Relaxed structures: C2/c LuNbO4(010) on Fd-3m Si(111)

2 cells of LuNbO4(010) on 4 of Si(111), with [100] along [1-21]; the film is strained by +3.5% and −4.6% in the plane and +0.6% along its normal. The learned potential PET-MAD placed the film on the substrate, for up to three pairs of terminations. DFT then relaxed up to 6 Å on each side of the interface, with the rest of the substrate held and the rest of the film rigid, and the same atoms of each slab alone.

The interface (4 H, 16 Lu, 16 Nb, 64 O and 64 Si atoms), relaxed in r2SCAN+rVV10:
164
Lattice="0 6.6516 0 -7.6806 0 0 0 0 60.48" pbc="T T F"
H -7.669 0.006 6.899
H -3.829 0.006 6.899
H -5.749 3.332 6.899
H -1.909 3.332 6.899
Si -7.672 0.004 8.393
Si -3.832 0.004 8.393
Si -5.752 3.33 8.393
Si -1.912 3.33 8.393
Si -5.753 1.111 9.149
Si -1.913 1.111 9.149
Si -7.673 4.437 9.149
Si -3.833 4.437 9.149
Si -5.751 1.112 11.498
Si -1.911 1.112 11.498
Si -7.671 4.438 11.498
Si -3.831 4.438 11.498
Si -7.671 2.22 12.277
Si -3.831 2.22 12.277
Si -5.751 5.546 12.277
Si -1.911 5.546 12.277
Si -3.84 2.217 14.624
Si 0 2.217 14.624
Si -5.76 5.543 14.624
Si -1.92 5.543 14.624
Si -3.84 0 15.408
Si 0 0 15.408
Si -5.76 3.326 15.408
Si -1.92 3.326 15.408
Si -3.84 0 17.759
Si 0 0 17.759
Si -5.76 3.326 17.759
Si -1.92 3.326 17.759
Si -5.76 1.109 18.543
Si -1.92 1.109 18.543
Si -3.84 4.434 18.543
Si 0 4.434 18.543
Si -5.76 1.109 20.895
Si -1.92 1.109 20.895
Si -3.84 4.434 20.895
Si 0 4.434 20.895
Si -3.84 2.217 21.679
Si 0 2.217 21.679
Si -5.76 5.543 21.679
Si -1.92 5.543 21.679
Si -3.84 2.217 24.031
Si 0 2.217 24.031
Si -5.76 5.543 24.031
Si -1.92 5.543 24.031
Si -3.84 0 24.815
Si 0 0 24.815
Si -5.76 3.326 24.815
Si -1.92 3.326 24.815
Si -7.655 0.002 27.181
Si -3.831 0.025 27.152
Si -5.784 3.311 27.181
Si -1.894 3.327 27.162
Si -3.838 4.441 27.822
Si -5.739 1.096 28.022
Si -1.899 1.112 27.953
Si -0.004 4.455 28.011
Si -3.875 4.49 30.112
Si -1.883 1.131 30.316
Si -5.68 1.006 30.413
Si -7.633 4.512 30.396
Si -7.602 2.242 31.024
Si -3.8 2.343 30.972
Si -2.049 5.565 31.099
Si -5.614 5.432 31.346
O -7.586 2.371 32.745
O -3.72 2.572 32.651
O -2.643 5.674 32.692
O -7.678 6.269 32.859
Lu -3.641 0.716 33.795
Lu -7.478 4.319 33.818
Nb -3.67 4.268 33.908
Nb -7.53 0.904 34.1
O -5.67 0.799 34.643
O -1.678 0.968 34.74
O -1.787 4.145 34.715
O -5.519 4.23 34.694
O -3.756 2.409 35.36
O -7.383 2.641 35.413
O -3.571 5.982 35.448
O -7.593 5.859 35.456
Nb -5.511 2.577 36.148
Nb -1.781 5.823 36.201
Lu -1.75 2.533 36.436
Lu -5.576 5.881 36.466
O -5.936 1.178 37.314
O -1.398 0.577 37.355
O -5.208 3.942 37.355
O -2.111 4.455 37.383
O -3.341 2.255 38.13
O -0.149 2.821 38.127
O -7.181 5.581 38.13
O -3.989 6.147 38.127
Lu -7.505 0.876 39.052
Lu -3.665 4.202 39.052
Nb -3.664 0.874 39.309
Nb -7.504 4.2 39.309
O -1.899 0.729 40.094
O -5.428 1.026 40.09
O -5.739 4.055 40.094
O -1.587 4.352 40.09
O -7.658 2.391 40.784
O -3.509 2.69 40.785
O -3.818 5.716 40.784
O -7.349 6.016 40.785
Nb -1.744 2.535 41.565
Nb -5.584 5.86 41.565
Lu -5.583 2.537 41.826
Lu -1.743 5.863 41.826
O -5.263 0.59 42.748
O -1.423 3.916 42.748
O -2.067 1.159 42.751
O -5.908 4.485 42.751
O -7.181 2.255 43.518
O -3.989 2.821 43.514
O -3.341 5.581 43.518
O -0.149 6.147 43.514
Lu -3.665 0.876 44.44
Lu -7.505 4.202 44.44
Nb -7.504 0.874 44.697
Nb -3.664 4.2 44.697
O -5.739 0.729 45.482
O -1.587 1.026 45.478
O -1.899 4.055 45.482
O -5.428 4.352 45.478
O -3.818 2.391 46.172
O -7.349 2.69 46.173
O -7.658 5.716 46.172
O -3.509 6.016 46.173
Nb -5.584 2.535 46.953
Nb -1.744 5.86 46.953
Lu -1.743 2.537 47.214
Lu -5.583 5.863 47.214
O -1.423 0.59 48.136
O -5.908 1.159 48.139
O -5.263 3.916 48.136
O -2.067 4.485 48.139
O -3.332 2.256 48.966
O -0.161 2.818 48.964
O -7.172 5.581 48.966
O -4.002 6.144 48.964
Lu -7.509 0.875 49.869
Lu -3.669 4.201 49.869
Nb -3.668 0.875 50.139
Nb -7.509 4.2 50.139
O -1.862 0.771 50.858
O -5.475 0.979 50.857
O -5.702 4.097 50.858
O -1.634 4.305 50.857
O -7.616 2.488 51.687
O -3.561 2.587 51.686
O -3.775 5.814 51.687
O -7.401 5.913 51.686
Lu -5.59 2.538 52.525
Nb -1.748 2.535 52.458
Nb -5.588 5.861 52.458
Lu -1.749 5.864 52.525
O -5.574 0.658 53.56
O -1.764 1.089 53.562
O -1.734 3.983 53.56
O -5.604 4.414 53.562

The strained slab of C2/c LuNbO4(010) alone (16 Lu, 16 Nb and 64 O atoms), relaxed in r2SCAN+rVV10:
96
Lattice="0 6.6516 0 -7.6806 0 0 0 0 34.56" pbc="T T F"
O -7.444 2.336 6.914
O -3.643 2.747 6.915
O -3.603 5.661 6.914
O -7.483 6.073 6.915
Nb -7.463 0.879 7.997
Lu -3.623 0.878 7.958
Lu -7.463 4.204 7.958
Nb -3.623 4.204 7.997
O -5.643 0.828 8.77
O -1.603 0.928 8.77
O -1.802 4.154 8.77
O -5.443 4.254 8.77
O -3.727 2.433 9.596
O -7.358 2.649 9.595
O -7.568 5.759 9.596
O -3.518 5.974 9.595
Nb -5.543 2.541 10.311
Nb -1.703 5.867 10.311
Lu -1.702 2.541 10.566
Lu -5.543 5.867 10.566
O -1.361 0.607 11.476
O -5.884 1.149 11.474
O -5.201 3.933 11.476
O -2.044 4.474 11.474
O -3.297 2.258 12.277
O -0.105 2.824 12.274
O -7.137 5.584 12.277
O -3.946 6.15 12.274
Lu -7.462 0.879 13.199
Lu -3.621 4.205 13.199
Nb -3.62 0.877 13.457
Nb -7.461 4.203 13.457
O -1.856 0.732 14.242
O -5.384 1.03 14.238
O -5.696 4.058 14.242
O -1.544 4.355 14.238
O -7.615 2.394 14.931
O -3.466 2.693 14.932
O -3.774 5.72 14.931
O -7.306 6.019 14.932
Nb -1.7 2.538 15.713
Nb -5.541 5.864 15.713
Lu -5.54 2.54 15.973
Lu -1.7 5.866 15.973
O -5.22 0.593 16.895
O -2.024 1.162 16.898
O -1.38 3.919 16.895
O -5.864 4.488 16.898
O -7.137 2.258 17.665
O -3.946 2.824 17.662
O -3.297 5.584 17.665
O -0.105 6.15 17.662
Lu -3.621 0.879 18.587
Lu -7.462 4.205 18.587
Nb -7.461 0.877 18.845
Nb -3.62 4.203 18.845
O -5.696 0.732 19.63
O -1.544 1.03 19.626
O -1.856 4.058 19.63
O -5.384 4.355 19.626
O -3.774 2.394 20.319
O -7.306 2.693 20.32
O -7.615 5.72 20.319
O -3.466 6.019 20.32
Nb -5.541 2.538 21.101
Nb -1.7 5.864 21.101
Lu -1.7 2.54 21.361
Lu -5.54 5.866 21.361
O -1.38 0.593 22.284
O -5.864 1.162 22.286
O -5.22 3.919 22.284
O -2.024 4.488 22.286
O -3.288 2.259 23.113
O -0.118 2.822 23.111
O -7.129 5.584 23.113
O -3.958 6.147 23.111
Lu -7.466 0.878 24.016
Lu -3.626 4.204 24.016
Nb -3.625 0.878 24.287
Nb -7.465 4.204 24.287
O -1.819 0.775 25.006
O -5.431 0.983 25.005
O -5.659 4.1 25.006
O -1.591 4.308 25.005
O -7.572 2.491 25.835
O -3.518 2.591 25.834
O -3.732 5.817 25.835
O -7.358 5.916 25.834
Nb -1.705 2.538 26.605
Nb -5.545 5.864 26.605
Lu -5.546 2.541 26.673
Lu -1.706 5.867 26.673
O -5.531 0.661 27.707
O -1.721 1.092 27.71
O -1.691 3.987 27.707
O -5.561 4.417 27.71
